Relaxed crystal structures

Tl4HgBr6 (P4/mnc), relaxed in r2SCAN+rVV10:
{"group": "P4/mnc", "cell": {"a": 8.805, "c": 8.795}, "sites": [["Tl", "8g", 0.1457, 0.6457, 0.25], ["Hg", "2a", 0, 0, 0], ["Br", "4e", 0, 0, 0.2899], ["Br", "8h", 0.1443, 0.32, 0]]}

Tl4PbI6 (P4/mnc), relaxed in r2SCAN+rVV10:
{"group": "P4/mnc", "cell": {"a": 9.147, "c": 10.121}, "sites": [["Tl", "8g", 0.1518, 0.6518, 0.25], ["Pb", "2a", 0, 0, 0], ["I", "4e", 0, 0, 0.3089], ["I", "8h", 0.141, 0.3226, 0]]}

Tl4SrI6 (P4/mnc), relaxed in r2SCAN+rVV10:
{"group": "P4/mnc", "cell": {"a": 9.175, "c": 10.197}, "sites": [["Tl", "8g", 0.1514, 0.6514, 0.25], ["Sr", "2a", 0, 0, 0], ["I", "4e", 0, 0, 0.3075], ["I", "8h", 0.1426, 0.3247, 0]]}

SrIn4I6 (P4/mnc), relaxed in r2SCAN+rVV10:
{"group": "P4/mnc", "cell": {"a": 9.07, "c": 10.258}, "sites": [["In", "8g", 0.1502, 0.6502, 0.25], ["Sr", "2a", 0, 0, 0], ["I", "4e", 0, 0, 0.3056], ["I", "8h", 0.1526, 0.322, 0]]}

CaIn4I6 (P4/mnc), relaxed in r2SCAN+rVV10:
{"group": "P4/mnc", "cell": {"a": 8.968, "c": 10.125}, "sites": [["In", "8g", 0.1447, 0.6447, 0.25], ["Ca", "2a", 0, 0, 0], ["I", "4e", 0, 0, 0.2983], ["I", "8h", 0.1536, 0.3117, 0]]}

Tl4BaI6 (P4/mnc), relaxed in r2SCAN+rVV10:
{"group": "P4/mnc", "cell": {"a": 9.258, "c": 10.369}, "sites": [["Tl", "8g", 0.1548, 0.6548, 0.25], ["Ba", "2a", 0, 0, 0], ["I", "4e", 0, 0, 0.314], ["I", "8h", 0.1448, 0.3348, 0]]}

CaIn4I4Br2 (P4/mnc), relaxed in r2SCAN+rVV10:
{"group": "P4/mnc", "cell": {"a": 8.672, "c": 10.161}, "sites": [["In", "8g", 0.1432, 0.6432, 0.25], ["Ca", "2a", 0, 0, 0], ["Br", "4e", 0, 0, 0.2753], ["I", "8h", 0.168, 0.3187, 0]]}

CaIn4I2Br4 (P4/mnc), relaxed in r2SCAN+rVV10:
{"group": "P4/mnc", "cell": {"a": 8.653, "c": 9.836}, "sites": [["In", "8g", 0.1422, 0.6422, 0.25], ["Ca", "2a", 0, 0, 0], ["I", "4e", 0, 0, 0.3072], ["Br", "8h", 0.1519, 0.2952, 0]]}

CdIn4I2Br4 (P4/mnc), relaxed in r2SCAN+rVV10:
{"group": "P4/mnc", "cell": {"a": 8.662, "c": 9.471}, "sites": [["In", "8g", 0.1406, 0.6406, 0.25], ["Cd", "2a", 0, 0, 0], ["I", "4e", 0, 0, 0.302], ["Br", "8h", 0.1519, 0.2909, 0]]}

Tl4CaI2Br4 (P4/mnc), relaxed in r2SCAN+rVV10:
{"group": "P4/mnc", "cell": {"a": 8.77, "c": 9.782}, "sites": [["Tl", "8g", 0.1456, 0.6456, 0.25], ["Ca", "2a", 0, 0, 0], ["I", "4e", 0, 0, 0.309], ["Br", "8h", 0.135, 0.3018, 0]]}

Tl4HgI4Br2 (P4/mnc), relaxed in r2SCAN:
{"group": "P4/mnc", "cell": {"a": 9.206, "c": 9.574}, "sites": [["Tl", "8g", 0.1475, 0.6475, 0.25], ["Hg", "2a", 0, 0, 0], ["Br", "4e", 0, 0, 0.2664], ["I", "8h", 0.152, 0.327, 0]]}

Tl6TeI4 (P4/mnc), relaxed in r2SCAN:
{"group": "P4/mnc", "cell": {"a": 9.353, "c": 9.993}, "sites": [["I", "8g", 0.1676, 0.6676, 0.25], ["Te", "2a", 0, 0, 0], ["Tl", "4e", 0, 0, 0.3119], ["Tl", "8h", 0.1076, 0.3255, 0]]}

Tl4CdI2Br4 (P4/mnc), relaxed in r2SCAN+rVV10:
{"group": "P4/mnc", "cell": {"a": 8.804, "c": 9.365}, "sites": [["Tl", "8g", 0.144, 0.644, 0.25], ["Cd", "2a", 0, 0, 0], ["I", "4e", 0, 0, 0.3028], ["Br", "8h", 0.1367, 0.2991, 0]]}

Tl4HgI2Cl4 (P4/mnc), relaxed in r2SCAN+rVV10:
{"group": "P4/mnc", "cell": {"a": 8.789, "c": 8.751}, "sites": [["Tl", "8g", 0.1417, 0.6417, 0.25], ["Hg", "2a", 0, 0, 0], ["I", "4e", 0, 0, 0.3052], ["Cl", "8h", 0.1405, 0.312, 0]]}

Tl4HgI2Br4 (P4/mnc), relaxed in r2SCAN+rVV10:
{"group": "P4/mnc", "cell": {"a": 9.002, "c": 8.919}, "sites": [["Tl", "8g", 0.1435, 0.6435, 0.25], ["Hg", "2a", 0, 0, 0], ["I", "4e", 0, 0, 0.3012], ["Br", "8h", 0.1408, 0.3197, 0]]}
